Relaxed surfaces of KHf12B16Bi7 (P3m1)

Miller indices refer to the conventional cell with roughly a = 6.4 Å, c = 16.3 Å. A slab's termination, or an adsorbate's site, needn't be the most stable one. Unless it was free, the lattice is the bulk crystal's, which may come from another functional.

A (0001) slab (16 B, 7 Bi, 12 Hf and 1 K atoms, net moment 0.8 μB), relaxed in r2SCAN+rVV10 with the first 24 atoms held:
36
Lattice="6.4062 0 0 -3.2031 5.5479 0 0 0 28.9721" pbc="T T F"
Hf 1.587 0.916 11.871
Hf 4.819 0.916 11.871
Hf 0 3.699 11.879
Hf 3.203 3.715 11.871
B 0 0 13.539
B 3.203 0.002 13.535
B 0 1.85 13.526
B 3.203 1.849 13.515
B 1.603 2.773 13.535
B 4.803 2.773 13.535
B -1.601 4.623 13.526
B 1.601 4.623 13.526
Hf 1.603 0.925 15.25
Hf 4.803 0.925 15.25
Hf 0 3.699 15.247
Hf 3.203 3.697 15.25
B 0 0 16.984
B 3.203 0 16.984
B 0 1.849 16.972
B 3.203 1.849 16.971
B -1.602 2.774 16.984
B 1.602 2.774 16.984
B -1.601 4.623 16.972
B 1.601 4.623 16.972
K 0 0 7.906
Bi 3.203 0.009 9.398
Bi 1.609 2.769 9.398
Bi 4.797 2.769 9.398
Hf 1.601 0.925 18.645
Hf 4.805 0.925 18.645
Hf 0 3.699 18.642
Hf 3.203 3.699 18.645
Bi 0 1.847 21.17
Bi 3.203 1.849 21.173
Bi -1.604 4.625 21.17
Bi 1.604 4.625 21.17

A (11-21) slab (64 B, 28 Bi, 48 Hf and 4 K atoms, net moment 1.1 μB), relaxed in r2SCAN+rVV10 with the first 56 atoms held:
144
Lattice="11.0958 0 0 5.5479 16.7508 0 0 0 28.8172" pbc="T T F"
Hf 3.699 6.102 12.046
Hf 9.245 6.104 12.047
B 5.548 7.806 12.378
B 7.397 7.793 12.376
B 11.096 7.806 12.378
B 12.945 7.794 12.376
Bi 2.768 0.033 12.506
Bi 8.316 0.037 12.486
Hf 3.699 9.436 12.696
Hf 9.243 9.438 12.696
Hf 0.916 2.484 12.958
Hf 6.464 2.479 12.987
Bi 7.397 11.937 13.183
Bi 12.949 11.889 13.174
B 2.773 4.114 13.292
B 4.623 4.106 13.289
B 8.321 4.115 13.289
B 10.171 4.105 13.289
Hf 6.473 5.798 13.617
Hf 12.021 5.797 13.62
K 11.096 14.91 13.762
B 4.623 7.488 13.948
B 10.171 7.488 13.948
B 2.774 7.5 13.951
B 8.322 7.5 13.95
Bi 5.56 16.479 14.068
Hf 6.474 9.132 14.265
Hf 12.022 9.131 14.271
Hf 3.715 2.175 14.545
Hf 9.247 2.183 14.546
Bi 4.621 11.584 14.742
Bi 10.169 11.582 14.749
B 1.849 3.789 14.859
B 5.548 3.812 14.864
B 7.398 3.799 14.861
B 11.097 3.808 14.863
Hf 3.697 5.492 15.191
Hf 9.247 5.489 15.19
B 5.548 7.194 15.522
B 7.397 7.182 15.52
B 11.096 7.194 15.522
B 12.945 7.181 15.52
Bi 8.316 16.175 15.63
Bi 13.864 16.171 15.65
Hf 3.695 8.825 15.84
Hf 9.247 8.824 15.84
Hf 0.916 1.866 16.131
Hf 6.464 1.872 16.102
Bi 7.401 11.277 16.318
Bi 12.945 11.324 16.327
B 2.773 3.502 16.433
B 4.623 3.493 16.433
B 8.321 3.502 16.436
B 10.171 3.493 16.433
Hf 6.473 5.185 16.764
Hf 12.021 5.186 16.761
Bi 11.15 1.496 7.28
Hf 9.295 3.706 8.237
Hf 3.645 3.757 8.224
Bi 2.848 0.964 8.662
B 5.581 5.016 8.671
B 7.366 5.003 8.661
B 1.805 5.057 8.696
B 11.125 5.088 8.707
Hf 3.702 6.723 8.941
Hf 9.24 6.708 8.926
Bi 8.605 0.865 9.09
Bi 7.425 12.126 9.147
B 5.561 8.35 9.308
B 7.357 8.284 9.309
B 11.117 8.342 9.304
B 12.915 8.311 9.318
Hf 9.205 9.731 9.366
Hf 3.668 9.765 9.42
Hf 6.498 3.119 9.829
Hf 11.997 3.138 9.788
Bi 13.003 12.33 9.774
K 5.869 15.497 10.069
B 4.62 4.71 10.185
B 8.322 4.739 10.189
B 10.173 4.732 10.197
B 2.764 4.755 10.2
Hf 6.468 6.39 10.486
Hf 12.015 6.413 10.507
Bi 5.521 0.38 10.731
B 2.768 8.093 10.848
B 4.624 8.066 10.837
B 8.318 8.08 10.841
B 10.164 8.066 10.831
Hf 6.48 9.687 11.034
Hf 12.001 9.709 11.028
Bi 4.783 12.187 11.005
Bi 9.955 12.183 11.004
Hf 3.677 2.79 11.388
Hf 9.26 2.811 11.423
B 1.852 4.391 11.726
B 5.537 4.394 11.728
B 7.401 4.382 11.727
B 11.088 4.41 11.734
B 2.773 6.906 17.09
B 4.628 6.885 17.083
B 8.315 6.908 17.088
B 10.178 6.896 17.08
K 5.149 14.166 17.172
Hf 6.468 8.49 17.417
Hf 12.034 8.508 17.408
Bi 11.209 15.913 17.512
Hf 3.71 1.598 17.758
Hf 9.246 1.574 17.789
B 1.848 3.219 17.977
B 5.549 3.222 17.976
B 7.397 3.205 17.956
B 11.091 3.227 17.977
Bi 4.559 10.881 18.127
Hf 3.693 4.877 18.316
Hf 9.242 4.887 18.312
Bi 10.29 10.904 18.272
B 7.388 6.534 18.627
B 12.945 6.546 18.621
B 5.542 6.555 18.626
B 11.088 6.58 18.618
Bi 7.628 15.885 18.649
Hf 3.702 8.104 19.074
Hf 9.216 8.121 19.062
Bi 13.833 15.842 19.287
Hf 6.507 1.526 19.402
Hf 0.909 1.617 19.479
B 4.597 2.911 19.506
B 2.803 2.971 19.496
B 8.333 2.987 19.477
B 10.117 2.972 19.512
Hf 6.465 4.567 19.88
Hf 12.012 4.608 19.885
Bi 7.217 10.428 19.996
B 4.591 6.171 20.129
B 8.343 6.225 20.148
B 10.14 6.215 20.121
B 2.783 6.227 20.154
Bi 13.159 10.42 20.189
K 11.155 13.628 20.406
Hf 6.44 7.525 20.615
Hf 11.997 7.584 20.577
Bi 10.15 9.99 21.348
Bi 4.721 9.653 21.756

A (11-20) slab (64 B, 28 Bi, 48 Hf and 4 K atoms, net moment 1.1 μB), relaxed in r2SCAN+rVV10 with the first 72 atoms held:
144
Lattice="11.0958 0 0 0 16.4417 0 0 0 26.7853" pbc="T T F"
Bi 0.012 1.595 10.983
Hf 3.715 4.088 10.983
Hf 9.247 4.096 10.983
B 1.849 5.732 10.983
B 7.398 5.743 10.983
B 0.002 5.752 10.983
B 5.548 5.756 10.983
Hf 3.697 7.467 10.983
Hf 9.247 7.464 10.983
B 0 9.201 10.983
B 1.849 9.188 10.983
B 5.548 9.201 10.983
B 7.397 9.189 10.983
Hf 3.695 10.863 10.983
Hf 9.247 10.861 10.983
Bi 1.849 13.409 10.983
Bi 7.401 13.361 10.983
K 5.548 16.439 10.983
Bi 2.768 1.595 12.574
Bi 8.316 1.595 12.595
Hf 0.916 4.088 12.599
Hf 6.464 4.088 12.57
B 4.623 5.743 12.585
B 10.171 5.743 12.584
B 2.773 5.752 12.583
B 8.321 5.752 12.586
Hf 0.925 7.467 12.583
Hf 6.473 7.467 12.586
B 2.774 9.201 12.584
B 4.623 9.189 12.585
B 8.322 9.201 12.585
B 10.171 9.189 12.585
Hf 0.926 10.863 12.582
Hf 6.474 10.863 12.588
Bi 4.621 13.361 12.588
Bi 10.169 13.361 12.581
Bi 5.56 1.595 14.186
Hf 3.699 4.096 14.186
Hf 9.263 4.088 14.186
B 1.85 5.743 14.186
B 7.397 5.732 14.186
B 0 5.756 14.186
B 5.549 5.752 14.186
Hf 3.699 7.464 14.186
Hf 9.245 7.467 14.186
B 0 9.201 14.186
B 1.849 9.189 14.186
B 5.548 9.201 14.186
B 7.397 9.188 14.186
Hf 3.699 10.861 14.186
Hf 9.243 10.863 14.186
Bi 1.853 13.361 14.186
Bi 7.397 13.409 14.186
K 0 16.439 14.186
Bi 2.768 1.595 15.798
Bi 8.316 1.595 15.777
Hf 0.916 4.088 15.773
Hf 6.464 4.088 15.802
B 4.623 5.743 15.787
B 10.171 5.743 15.788
B 2.773 5.752 15.789
B 8.321 5.752 15.786
Hf 0.925 7.467 15.789
Hf 6.473 7.467 15.786
B 2.774 9.201 15.788
B 4.623 9.189 15.788
B 8.322 9.201 15.788
B 10.171 9.189 15.788
Hf 0.926 10.863 15.791
Hf 6.474 10.863 15.785
Bi 4.621 13.361 15.784
Bi 10.169 13.361 15.791
Bi 1.882 12.875 7.083
Bi 5.584 1.952 7.299
Bi 7.421 13.093 7.489
K 0.324 16.286 7.606
Hf 3.755 4.369 7.709
Hf 9.205 4.425 7.689
Hf 3.661 10.527 7.671
Hf 9.212 10.546 7.695
Hf 3.695 7.459 7.802
Hf 9.25 7.477 7.813
B 0.036 5.747 7.87
B 1.823 5.728 7.866
B 5.579 5.825 7.892
B 7.36 5.791 7.887
B 1.815 9.093 7.879
B 5.565 9.139 7.86
B 7.367 9.103 7.878
B 0.017 9.152 7.861
Bi 8.434 1.767 8.754
Bi 4.459 13.242 8.835
Bi 10.251 13.214 8.837
Bi 2.963 1.747 9.052
Hf 6.466 4.122 9.333
Hf 0.93 10.792 9.303
Hf 6.455 10.802 9.289
Hf 0.938 4.104 9.372
B 10.17 5.748 9.42
B 2.775 5.767 9.415
B 4.627 5.761 9.425
B 8.319 5.789 9.427
Hf 0.923 7.451 9.389
Hf 6.47 7.472 9.404
B 2.77 9.175 9.421
B 4.617 9.156 9.415
B 8.319 9.186 9.424
B 10.174 9.159 9.418
B 1.852 5.741 17.337
B 11.093 5.765 17.349
B 5.545 9.185 17.344
B 7.397 9.164 17.349
B 11.09 9.187 17.347
Hf 9.238 4.124 17.411
B 5.55 5.803 17.36
B 7.396 5.78 17.361
Hf 3.687 7.476 17.361
Hf 9.249 7.465 17.372
B 1.843 9.16 17.353
Hf 3.741 4.121 17.475
Hf 3.703 10.792 17.476
Hf 9.23 10.813 17.468
Bi 0.042 1.701 17.691
Bi 1.952 13.218 17.999
Bi 7.138 13.208 17.984
Bi 6.277 1.977 18.186
K 4.363 15.729 18.309
B 2.788 5.828 18.869
B 4.566 5.833 18.91
B 8.374 5.822 18.9
B 10.139 5.753 18.906
B 2.78 9.146 18.904
B 4.582 9.087 18.89
B 8.359 9.144 18.909
B 10.142 9.118 18.883
Hf 0.918 7.471 18.959
Hf 6.468 7.514 18.962
Hf 0.949 4.375 19.068
Hf 6.445 10.498 19.12
Hf 0.89 10.556 19.074
Hf 6.456 4.569 19.2
Bi 10.192 13.13 19.218
Bi 2.661 1.981 19.385
Bi 4.623 12.687 19.879

A (10-12) slab (48 B, 21 Bi, 36 Hf and 3 K atoms, net moment 1.3 μB), relaxed in r2SCAN+rVV10 with the first 36 atoms held:
108
Lattice="6.4062 0 0 0 19.8355 0 0 0 28.1877" pbc="T T F"
B 1.602 2.971 12.379
B 4.804 2.971 12.379
Hf 0 4.865 12.541
Hf 3.203 4.865 12.545
Bi 1.591 13.396 12.728
Bi 4.815 13.396 12.728
B 3.203 18.397 12.747
B 0 18.4 12.751
Hf 1.603 0.5 12.941
Hf 4.803 0.5 12.941
B 0 2.444 13.138
B 3.203 2.443 13.138
Bi 1.598 7.453 13.174
Bi 4.808 7.453 13.174
Hf 0 15.992 13.337
Hf 3.203 15.989 13.355
B 1.602 17.871 13.51
B 4.804 17.871 13.51
K 3.203 10.523 14.128
B 0 1.42 14.678
B 3.203 1.42 14.678
Hf 1.605 3.316 14.84
Hf 4.802 3.316 14.84
Bi 0 11.854 15.012
B 1.6 16.844 15.049
B 4.806 16.844 15.049
Hf 0 18.782 15.242
Hf 3.203 18.781 15.239
B 1.602 0.892 15.438
B 4.805 0.892 15.438
Bi 0 5.905 15.469
Bi 3.203 5.942 15.499
Hf 1.616 14.426 15.657
Hf 4.79 14.426 15.657
B 0 16.311 15.803
B 3.203 16.32 15.809
Bi 1.594 10.142 7.206
Bi 4.812 10.142 7.206
Hf 0 7.552 7.564
Hf 3.203 7.597 7.648
Bi 1.585 16.707 7.845
Bi 4.822 16.707 7.845
B 1.608 5.951 7.914
B 4.799 5.951 7.914
B 0 1.678 8.318
B 3.203 1.673 8.315
Hf 1.603 3.487 8.419
Hf 4.803 3.487 8.419
B 0 5.393 8.53
B 3.203 5.391 8.53
Hf 0 19.114 8.838
Hf 3.203 19.112 8.826
B 1.602 1.108 8.871
B 4.804 1.108 8.871
K 0 13.261 9.016
B 0 4.476 10.089
B 3.203 4.477 10.096
Hf 1.599 6.374 10.224
Hf 4.807 6.374 10.224
Bi 0 9.116 10.238
Bi 3.203 15.092 10.22
Bi 3.203 9.103 10.365
B 1.603 0.095 10.478
B 4.803 0.095 10.478
Hf 0 2.028 10.72
Hf 3.203 2.026 10.719
B 1.602 3.965 10.846
B 4.804 3.965 10.846
Hf 1.586 17.535 11.046
Hf 4.82 17.535 11.046
B 0 19.411 11.225
B 3.203 19.399 11.223
B 1.601 19.711 16.97
B 4.805 19.711 16.97
Hf 3.203 1.747 17.16
Hf 0 1.75 17.16
B 0 15.32 17.337
B 3.203 15.326 17.343
Hf 1.603 17.252 17.462
Hf 4.803 17.252 17.462
B 0 19.178 17.712
B 3.203 19.178 17.709
Bi 1.604 10.225 17.805
Bi 4.802 10.225 17.805
Hf 3.203 12.92 17.901
Bi 1.608 4.236 17.981
Bi 4.798 4.236 17.981
Hf 0 12.914 17.956
B 1.601 14.81 18.089
B 4.805 14.81 18.089
B 0 18.145 19.294
B 3.203 18.147 19.292
Hf 1.601 0.136 19.376
Hf 4.805 0.136 19.376
B 1.608 13.876 19.635
B 4.798 13.876 19.635
K 0 7.335 19.727
Hf 0 15.78 19.783
Hf 3.203 15.792 19.763
B 1.601 17.591 19.86
B 4.805 17.591 19.86
B 3.203 13.332 20.223
B 0 13.29 20.262
Bi 0 2.437 20.524
Bi 3.203 2.433 20.527
Hf 1.647 11.687 20.497
Hf 4.759 11.687 20.497
Bi 3.203 9.201 20.929

A (11-22) slab (64 B, 28 Bi, 48 Hf and 4 K atoms, net moment 1.5 μB), relaxed in r2SCAN+rVV10 with the first 72 atoms held:
144
Lattice="11.0958 0 0 0 17.6457 0 0 0 30.2806" pbc="T T F"
Bi 8.316 16.229 12.247
B 0 3.037 12.275
B 1.85 3.025 12.27
B 5.549 3.034 12.274
B 7.397 3.015 12.266
Bi 2.768 16.221 12.267
Hf 0.926 8.379 12.634
Hf 6.474 8.377 12.64
Hf 3.699 4.629 12.895
Hf 9.245 4.632 12.896
Hf 0.916 0.907 13.148
Hf 6.464 0.897 13.175
K 5.548 14.154 13.169
B 0 6.248 13.526
B 1.849 6.236 13.521
B 5.548 6.247 13.526
B 7.397 6.235 13.521
Bi 4.621 10.704 13.547
Bi 10.169 10.706 13.54
Bi 0.012 15.644 13.749
B 4.623 2.444 13.762
B 10.171 2.444 13.763
B 2.773 2.452 13.767
B 8.321 2.453 13.765
Hf 3.699 7.795 14.129
Hf 9.243 7.796 14.129
Hf 0.925 4.05 14.39
Hf 6.473 4.051 14.387
Hf 3.715 0.321 14.654
Hf 9.247 0.328 14.657
B 2.774 5.666 15.018
B 4.623 5.655 15.014
B 8.322 5.666 15.018
B 10.171 5.655 15.014
Bi 1.853 10.123 15.036
Bi 7.397 10.168 15.053
Bi 2.768 15.066 15.232
B 0.002 1.871 15.258
B 1.849 1.853 15.251
B 5.548 1.875 15.26
B 7.398 1.862 15.255
Bi 8.316 15.058 15.251
Hf 0.926 7.214 15.624
Hf 6.474 7.216 15.619
Hf 3.697 3.469 15.881
Hf 9.247 3.466 15.88
Hf 6.464 17.39 16.133
K 0 12.991 16.153
Hf 0.916 17.38 16.16
B 0 5.084 16.51
B 1.849 5.072 16.506
B 5.548 5.085 16.51
B 7.397 5.073 16.506
Bi 4.621 9.543 16.525
Bi 10.169 9.541 16.532
B 2.773 1.29 16.749
B 4.623 1.281 16.747
B 10.171 1.281 16.747
Bi 5.56 14.481 16.734
B 8.321 1.289 16.752
Hf 3.695 6.634 17.114
Hf 9.247 6.632 17.113
Hf 0.925 2.888 17.372
Hf 6.473 2.887 17.374
Hf 3.699 16.811 17.641
Hf 9.263 16.803 17.639
B 2.774 4.503 18.002
B 4.623 4.492 17.998
B 8.322 4.503 18.003
B 10.171 4.492 17.998
Bi 1.849 9.005 18.038
Bi 7.401 8.961 18.021
Bi 0.044 0.994 7.369
Bi 2.843 0.223 8.658
Hf 9.3 3.019 8.711
Hf 3.652 3.056 8.714
Bi 8.583 0.081 9.005
B 5.583 4.219 9.382
B 7.373 4.212 9.375
B 0.031 4.281 9.429
B 1.813 4.251 9.416
K 0.203 15.541 9.84
Hf 3.707 5.857 9.968
Hf 9.249 5.863 9.96
Hf 0.9 2.163 10.127
Hf 6.498 2.139 10.16
B 0.03 7.408 10.644
B 1.826 7.361 10.647
B 5.581 7.41 10.642
B 7.371 7.364 10.649
Bi 5.535 16.924 10.575
B 4.622 3.627 10.816
B 10.173 3.648 10.83
B 2.768 3.666 10.836
B 8.325 3.657 10.82
Hf 3.673 8.767 11.046
Hf 9.216 8.772 11.051
Hf 6.474 5.238 11.411
Hf 0.924 5.253 11.436
Hf 3.68 1.512 11.651
Hf 9.26 1.524 11.681
Bi 2.002 11.207 11.781
Bi 7.548 11.207 11.769
B 2.773 6.821 12.084
B 4.631 6.807 12.075
B 8.318 6.82 12.082
B 10.174 6.81 12.075
B 1.852 0.717 18.203
B 5.547 0.723 18.201
B 7.401 0.709 18.181
B 11.09 0.729 18.21
Bi 2.296 14.155 18.277
Bi 8.26 14.039 18.513
Hf 0.934 6.024 18.608
Hf 6.475 6.007 18.611
Hf 3.696 2.281 18.845
Hf 9.242 2.29 18.846
Hf 6.504 16.412 19.235
K 5.303 11.921 19.289
Hf 0.921 16.48 19.338
B 1.849 3.873 19.446
B 11.09 3.904 19.449
B 5.545 3.885 19.452
B 7.39 3.861 19.451
B 4.596 0.116 19.632
B 2.807 0.184 19.637
B 8.339 0.182 19.616
B 10.116 0.168 19.647
Bi 4.627 8.273 19.711
Bi 10.267 8.258 19.873
Hf 3.699 5.33 20.167
Hf 9.225 5.34 20.169
Hf 0.921 1.713 20.329
Hf 6.466 1.679 20.315
B 4.592 3.23 20.852
B 2.788 3.274 20.888
B 8.344 3.268 20.886
B 10.143 3.263 20.855
Bi 7.276 7.429 21.498
Hf 0.903 4.53 21.558
Hf 6.441 4.472 21.583
Bi 1.979 7.446 21.583
Bi 10.2 6.742 22.762
Bi 4.687 6.441 22.987

A (01-13) slab (48 B, 21 Bi, 36 Hf and 3 K atoms, net moment 1.6 μB), relaxed in r2SCAN+rVV10 with the first 40 atoms held:
108
Lattice="6.4062 0 0 -3.2031 23.3954 0 0 0 27.2177" pbc="T T F"
Bi -1.591 22.547 11.64
Bi 1.591 22.547 11.64
Bi 0 15.965 11.71
Bi 3.203 16.002 11.679
B 0 10.413 12.073
B 3.203 10.413 12.073
Hf 0 12.896 12.192
Hf 3.203 12.899 12.193
B 1.6 6.016 12.578
B 4.806 6.016 12.578
Hf 1.6 8.536 12.657
Hf 4.806 8.536 12.657
B 1.601 11.062 12.732
B 4.805 11.062 12.732
Hf 0 4.177 13.099
Hf 3.203 4.194 13.106
B 0 6.66 13.241
B 3.203 6.667 13.234
Bi 3.203 1.112 13.576
Bi -1.605 17.943 13.664
Bi 1.605 17.943 13.664
B -1.602 12.387 14.023
B 1.602 12.387 14.023
Hf -1.605 14.869 14.139
Hf 1.605 14.869 14.139
B 0 7.988 14.526
B 3.203 7.992 14.524
Hf 0 10.508 14.608
Hf 3.203 10.511 14.608
K 0 -0.002 14.722
B 0 13.036 14.681
B 3.203 13.035 14.682
Hf 1.616 6.168 15.067
Hf 4.79 6.168 15.067
B 1.601 8.641 15.183
B 4.805 8.641 15.183
Bi 1.591 3.099 15.539
Bi 4.815 3.099 15.539
Bi 0 19.948 15.578
Bi 3.203 19.912 15.609
Bi 1.602 11.156 7.114
Bi 4.803 11.154 7.115
B 0.001 6.403 8.35
B 3.205 6.407 8.346
Hf 0.002 8.862 8.372
Hf 3.202 8.86 8.374
Bi 1.652 21.321 8.574
Hf 1.602 4.635 8.808
Hf 4.807 4.645 8.83
B 1.603 7.069 8.777
B 4.805 7.071 8.772
B 1.602 2.08 8.899
B 4.81 2.115 8.89
Hf 3.246 0.406 9.126
Hf -0.024 0.411 9.165
B 0 2.775 9.35
B 3.212 2.764 9.384
Bi -1.603 13.728 9.5
Bi 1.601 13.73 9.502
K -1.542 19.539 9.663
B 1.603 8.409 10.145
B 4.805 8.409 10.145
Hf 1.602 10.856 10.258
Hf 4.805 10.857 10.258
B 0.003 4.06 10.644
B 3.204 4.063 10.643
Hf 0 6.571 10.776
Hf 3.204 6.568 10.778
B 0 9.076 10.784
B 3.203 9.076 10.784
Hf 1.591 2.244 11.24
Hf 4.823 2.239 11.254
B 1.601 4.71 11.287
B 4.807 4.711 11.291
B 0 14.337 15.97
B 3.202 14.339 15.97
Hf -0.001 16.809 16.037
Hf 3.203 16.807 16.04
B 1.605 9.963 16.478
B 4.797 9.963 16.477
Hf -1.604 12.473 16.482
Hf 1.602 12.474 16.482
B -1.602 14.992 16.614
B 1.601 14.991 16.614
Hf 3.201 8.143 17.026
Hf -0.004 8.192 16.985
B -0.002 10.634 17.106
B 3.202 10.626 17.108
Bi 0.121 5.356 17.638
B -1.602 16.271 17.916
B 1.601 16.271 17.916
Hf -1.598 18.641 18.162
Hf 1.597 18.641 18.162
Hf -0.001 14.396 18.434
Hf 3.202 14.397 18.432
B 0 16.939 18.404
B 3.202 16.939 18.405
B -0.002 11.964 18.488
B 3.201 11.96 18.475
Bi 0.001 21.259 18.567
Bi 3.204 21.265 18.566
K 3.326 4.434 18.838
Hf 1.59 10.175 18.891
Hf 4.811 10.17 18.888
B -1.605 12.625 18.912
B 1.602 12.624 18.911
Bi -0.006 7.831 20.099
Bi 3.194 7.909 20.109

A (11-23) slab (64 B, 28 Bi, 48 Hf and 4 K atoms, net moment 2.1 μB), relaxed in r2SCAN+rVV10 with the first 85 atoms held:
144
Lattice="11.0958 0 0 5.5479 19.0439 0 0 0 31.1787" pbc="T T F"
Hf 3.695 7.763 12.456
Hf 9.247 7.761 12.456
K 11.096 14.192 12.504
B 1.85 1.726 12.638
B 5.549 1.733 12.643
B 7.397 1.717 12.633
B 11.096 1.737 12.645
B 2.774 5.519 13
B 4.623 5.509 12.994
B 8.322 5.519 13.001
B 10.171 5.509 12.994
Hf 6.464 18.54 13.174
Hf 12.012 18.526 13.198
Bi 5.56 15.572 13.311
Hf 3.699 3.212 13.507
Hf 9.245 3.214 13.508
Bi 7.401 9.919 13.717
Bi 12.945 9.961 13.741
Hf 6.474 6.953 13.842
Hf 12.022 6.956 13.837
B 2.773 0.925 14.027
B 4.623 0.918 14.021
B 8.321 0.926 14.024
B 10.171 0.917 14.021
B 1.849 4.701 14.377
B 5.548 4.711 14.383
B 7.397 4.7 14.377
B 11.096 4.711 14.383
Hf 9.263 17.725 14.569
Hf 14.794 17.731 14.573
Bi 8.316 14.77 14.684
Bi 13.864 14.759 14.703
Hf 0.925 2.405 14.892
Hf 6.473 2.407 14.89
Bi 4.621 9.109 15.102
Bi 10.169 9.113 15.096
Hf 3.699 6.145 15.221
Hf 9.243 6.146 15.222
K 5.548 12.576 15.27
B 1.849 0.1 15.398
B 5.548 0.121 15.41
B 7.398 0.109 15.404
B 11.097 0.117 15.408
B 2.774 3.903 15.766
B 4.623 3.893 15.76
B 8.322 3.903 15.766
B 10.171 3.893 15.76
Hf 12.012 16.924 15.939
Hf 6.464 16.909 15.964
Bi 11.108 13.956 16.076
Hf 3.697 1.598 16.274
Hf 9.247 1.596 16.272
Bi 7.397 8.344 16.506
Bi 12.949 8.303 16.482
Hf 6.474 5.34 16.602
Hf 12.022 5.337 16.607
B 10.171 18.345 16.786
B 15.719 18.345 16.786
B 8.321 18.354 16.79
B 13.869 18.352 16.792
B 1.849 3.084 17.142
B 5.548 3.095 17.149
B 7.397 3.085 17.142
B 11.096 3.095 17.149
Hf 9.247 16.115 17.338
Hf 14.811 16.109 17.334
Bi 13.864 13.153 17.45
Bi 8.316 13.143 17.468
Hf 0.925 0.79 17.655
Hf 6.473 0.789 17.657
Bi 4.621 7.496 17.862
Bi 10.169 7.493 17.868
Hf 3.695 4.53 17.987
Hf 9.247 4.529 17.986
K 11.096 10.96 18.035
B 5.548 17.548 18.176
B 7.398 17.537 18.169
B 11.097 17.545 18.174
B 12.945 17.528 18.164
B 2.774 2.287 18.531
B 4.623 2.276 18.525
B 8.322 2.287 18.531
B 10.171 2.276 18.525
Hf 6.464 15.308 18.704
Hf 12.012 15.293 18.729
Bi 11.133 0.592 7.442
Bi 8.387 18.651 8.579
Bi 14.089 18.472 8.859
Hf 9.303 2.334 9.12
Hf 3.66 2.369 9.127
K 5.735 16.32 9.437
B 1.82 3.432 10.012
B 5.585 3.411 9.976
B 7.379 3.408 9.97
B 11.13 3.459 10.031
Bi 11.093 17.408 10.298
Hf 6.501 1.235 10.404
Hf 0.903 1.262 10.372
Hf 3.709 4.962 10.806
Hf 9.252 4.969 10.8
B 2.771 2.62 11.32
B 4.624 2.585 11.295
B 8.328 2.616 11.304
B 10.177 2.603 11.312
B 5.568 6.399 11.731
B 7.386 6.352 11.731
B 11.116 6.392 11.726
B 12.936 6.35 11.727
Hf 3.687 0.366 11.777
Hf 9.263 0.371 11.802
Bi 13.882 16.518 11.801
Bi 8.368 16.49 11.854
Hf 6.476 4.095 12.131
Hf 12.023 4.102 12.16
Hf 9.24 18.952 19.019
Hf 14.79 18.954 19.024
Hf 6.468 3.646 19.384
Hf 12.023 3.654 19.383
Bi 7.426 6.599 19.411
Bi 12.883 6.601 19.418
B 8.325 16.71 19.439
B 10.148 16.661 19.441
B 13.879 16.703 19.428
B 15.697 16.674 19.441
B 1.848 1.396 19.86
B 5.545 1.41 19.867
B 7.391 1.382 19.86
B 11.089 1.425 19.867
Hf 6.467 18.105 20.375
Hf 12.011 18.09 20.369
Hf 3.711 2.716 20.813
Hf 9.225 2.72 20.821
Bi 4.601 5.751 20.793
Bi 10.239 5.631 21.045
B 4.591 0.52 21.135
B 10.147 0.556 21.146
B 8.347 0.549 21.174
B 2.779 0.563 21.174
Hf 6.446 1.608 22.068
Hf 0.901 1.693 22.053
Bi 7.174 4.499 22.514
Bi 2.084 4.502 22.662
Bi 10.189 3.701 23.594
Bi 4.651 3.122 23.871
